Relaxed structures: Fm-3m PbF2(111) on R-3c Al2O3(0001)

4 cells of PbF2(111) on 3 of Al2O3(0001), with [1-10] along [10-10]; the film is strained by −1.3% and −1.3% in the plane and +1.6% along its normal. The learned potential PET-MAD placed the film on the substrate, for up to three pairs of terminations. DFT then relaxed up to 6 Å on each side of the interface, with the rest of the substrate held and the rest of the film rigid, and the same atoms of each slab alone.

The interface (48 Al, 48 F, 72 O and 24 Pb atoms), relaxed in r2SCAN+rVV10:
192
Lattice="0 8.2256 0 -7.1236 -4.1128 0 0 0 50.4" pbc="T T F"
Al -2.374 -1.37 7.164
Al -4.748 2.742 7.164
Al 0.001 2.742 7.164
O -6.32 -2.845 7.357
O -4.053 -1.332 7.356
O -6.249 0.062 7.356
O -1.5 0.062 7.356
O -3.945 1.268 7.357
O -6.427 2.781 7.356
O -1.678 2.781 7.356
O -3.874 4.175 7.356
O -1.571 5.381 7.357
Al -2.374 1.37 8.239
Al -4.749 5.483 8.239
Al 0 5.483 8.239
Al -4.749 0 8.502
Al 0 0 8.502
Al -2.374 4.112 8.502
O -5.489 -1.463 9.503
O -3.112 0.089 9.503
O -5.646 1.371 9.504
O -0.896 1.371 9.504
O -3.115 2.649 9.503
O -5.486 4.202 9.503
O -0.737 4.202 9.503
O -3.271 5.484 9.504
O -0.74 6.762 9.503
Al -4.749 2.741 10.378
Al 0 2.741 10.378
Al -2.374 6.854 10.378
Al -4.749 -2.742 10.835
Al -2.375 1.371 10.835
Al 0 5.484 10.835
O -6.396 -2.631 11.68
O -3.829 -1.371 11.68
O -6.396 -0.111 11.68
O -1.647 -0.111 11.68
O -4.022 1.482 11.68
O -6.203 2.742 11.68
O -1.454 2.742 11.68
O -4.022 4.001 11.68
O -1.647 5.595 11.68
Al -4.749 0 12.518
Al 0 0 12.518
Al -2.374 4.113 12.518
Al -2.374 -1.371 13.001
Al -4.749 2.742 13.001
Al 0 2.742 13.001
O -5.476 -1.259 13.839
O -3.295 0 13.839
O -5.476 1.26 13.839
O -0.727 1.259 13.839
O -3.102 2.853 13.839
O -5.669 4.113 13.839
O -0.92 4.113 13.839
O -3.102 5.372 13.839
O -0.727 6.966 13.839
Al -4.749 -2.742 14.677
Al -2.374 1.371 14.677
Al 0 5.484 14.677
Al -4.749 0 15.16
Al 0 0 15.16
Al -2.374 4.113 15.16
O -6.203 -2.742 15.998
O -4.022 -1.482 15.998
O -6.396 0.111 15.998
O -1.647 0.111 15.998
O -3.829 1.371 15.998
O -6.396 2.63 15.998
O -1.647 2.631 15.998
O -4.022 4.224 15.998
O -1.454 5.484 15.998
Al -2.374 -1.371 16.836
Al -4.749 2.742 16.836
Al 0 2.742 16.836
Al -4.749 -2.742 17.318
Al -2.374 1.371 17.318
Al 0 5.484 17.318
O -5.669 -1.371 18.156
O -3.102 -0.111 18.156
O -5.476 1.482 18.156
O -0.727 1.482 18.156
O -3.295 2.742 18.156
O -5.476 4.001 18.156
O -0.727 4.001 18.156
O -3.102 5.595 18.156
O -0.92 6.855 18.156
Al -4.749 0 18.994
Al 0 0 18.98
Al -2.374 4.113 19.009
Al -4.747 2.743 19.471
Al -0.002 2.743 19.471
Al -2.374 6.853 19.471
O -6.384 -2.837 20.319
O -4.013 -1.278 20.326
O -6.224 0.001 20.326
O -1.474 0.002 20.32
O -4.011 1.277 20.326
O -6.388 2.835 20.32
O -1.644 2.837 20.351
O -3.845 4.118 20.351
O -1.635 5.383 20.351
Al -4.743 -2.729 21.314
Al -7.115 1.36 21.314
Al -2.388 1.369 21.314
Al 0 0 21.541
Al -4.749 0 21.586
Al -2.374 4.113 21.627
O -5.438 -1.414 22.469
O -3.18 0.111 22.468
O -5.629 1.304 22.468
O -0.89 1.279 22.474
O -3.104 2.705 22.524
O -5.571 4.244 22.474
O -0.79 4.185 22.524
O -3.229 5.449 22.524
O -0.663 6.815 22.474
Al -7.11 -1.424 22.836
Al -2.336 -1.333 22.836
Al -4.801 2.757 22.835
F -7.075 -1.565 24.62
F -2.229 -1.23 24.62
F -4.941 2.798 24.62
Pb -7.122 -4.112 25.126
Pb -4.187 -2.416 25.206
Pb -7.122 0.723 25.205
Pb -2.934 1.697 25.206
F -4.749 0.002 25.581
F -2.374 4.114 25.575
F -1.063 1.231 26.745
F -5.524 4.418 26.745
F -0.533 6.69 26.746
F -3.585 2.191 27.368
F -0.102 4.027 27.367
F -3.434 6.124 27.367
Pb -2.373 4.114 28.45
Pb -6.024 -2.121 28.608
Pb -2.271 -0.042 28.608
Pb -5.947 2.168 28.608
F -7.123 -4.112 29.194
F -4.748 0.001 29.41
F -1.186 2.058 29.41
F -4.748 4.114 29.41
F -1.186 6.17 29.41
F -5.933 -2.053 31.103
F -2.371 0.004 31.103
F -5.933 2.06 31.103
F -2.371 4.116 31.103
Pb -4.746 0 31.984
Pb -1.184 2.057 31.984
Pb -4.746 4.113 31.984
Pb -1.184 6.17 31.984
F -7.122 -4.112 32.865
F -3.561 -2.055 32.865
F -7.122 0.001 32.865
F -3.561 2.058 32.865
F -4.746 0.004 34.558
F -1.184 2.06 34.558
F -4.746 4.116 34.558
F -1.184 6.173 34.558
Pb -7.12 0 35.439
Pb -3.558 2.057 35.439
Pb -7.12 4.113 35.439
Pb -3.558 6.17 35.439
F -5.935 -2.055 36.321
F -2.373 0.001 36.321
F -5.935 2.058 36.321
F -2.373 4.114 36.321
F -7.12 -4.109 38.014
F -3.558 -2.053 38.014
F -7.12 0.004 38.014
F -3.558 2.06 38.014
Pb -5.939 -2.055 38.912
Pb -2.377 0.001 38.912
Pb -5.939 2.058 38.912
Pb -2.377 4.114 38.912
F -4.753 0.001 39.853
F -1.191 2.058 39.853
F -4.753 4.114 39.853
F -1.191 6.17 39.853
F -5.942 -2.056 41.397
F -2.38 0.001 41.397
F -5.942 2.057 41.397
F -2.38 4.114 41.397
Pb -4.759 -0.003 42.348
Pb -1.197 2.054 42.348
Pb -4.759 4.11 42.348
Pb -1.197 6.166 42.348
F -3.572 -2.055 43.074
F -0.011 0.001 43.074
F -3.572 2.058 43.074
F -0.011 4.114 43.074

The strained slab of Fm-3m PbF2(111) alone (48 F and 24 Pb atoms), relaxed in r2SCAN+rVV10:
72
Lattice="0 8.2256 0 -7.1236 -4.1128 0 0 0 32" pbc="T T F"
F -4.747 0.003 6.675
F -1.185 2.06 6.675
F -4.746 4.117 6.676
F -1.185 6.173 6.677
Pb -7.123 -4.109 7.396
Pb -3.56 -2.053 7.396
Pb -3.561 2.06 7.397
Pb 0.001 4.116 7.396
F -5.934 -2.051 8.334
F -2.373 0.004 8.333
F -5.936 2.061 8.334
F -2.373 4.118 8.334
F -7.122 -4.109 9.865
F -3.561 -2.053 9.864
F -7.122 0.003 9.865
F -3.56 2.06 9.865
Pb -5.934 -2.053 10.813
Pb -2.373 0.003 10.812
Pb -5.934 2.059 10.813
Pb -2.374 4.117 10.812
F -4.747 0.002 11.701
F -1.185 2.058 11.701
F -4.747 4.114 11.701
F -1.185 6.171 11.701
F -5.932 -2.053 13.394
F -2.37 0.004 13.394
F -5.932 2.06 13.394
F -2.37 4.117 13.394
Pb -4.745 0.001 14.275
Pb -1.183 2.057 14.275
Pb -4.745 4.114 14.275
Pb -1.183 6.17 14.275
F -7.121 -4.111 15.156
F -3.56 -2.055 15.156
F -7.121 0.002 15.156
F -3.56 2.058 15.156
F -4.745 0.004 16.849
F -1.183 2.06 16.849
F -4.745 4.117 16.849
F -1.183 6.173 16.849
Pb -7.119 0.001 17.73
Pb -3.557 2.057 17.73
Pb -7.119 4.114 17.73
Pb -3.557 6.17 17.73
F -5.934 -2.055 18.612
F -2.372 0.002 18.612
F -5.934 2.058 18.612
F -2.372 4.114 18.612
F -7.119 -4.109 20.305
F -3.557 -2.053 20.305
F -7.119 0.004 20.305
F -3.557 2.06 20.305
Pb -5.938 -2.055 21.204
Pb -2.376 0.002 21.204
Pb -5.938 2.058 21.204
Pb -2.376 4.115 21.204
F -4.752 0.002 22.144
F -1.19 2.058 22.144
F -4.752 4.114 22.144
F -1.19 6.171 22.144
F -5.941 -2.055 23.688
F -2.379 0.001 23.688
F -5.941 2.058 23.688
F -2.379 4.114 23.688
Pb -4.758 -0.002 24.639
Pb -1.197 2.054 24.639
Pb -4.758 4.11 24.639
Pb -1.197 6.167 24.639
F -3.572 -2.055 25.365
F -0.01 0.002 25.365
F -3.572 2.058 25.365
F -0.01 4.115 25.365
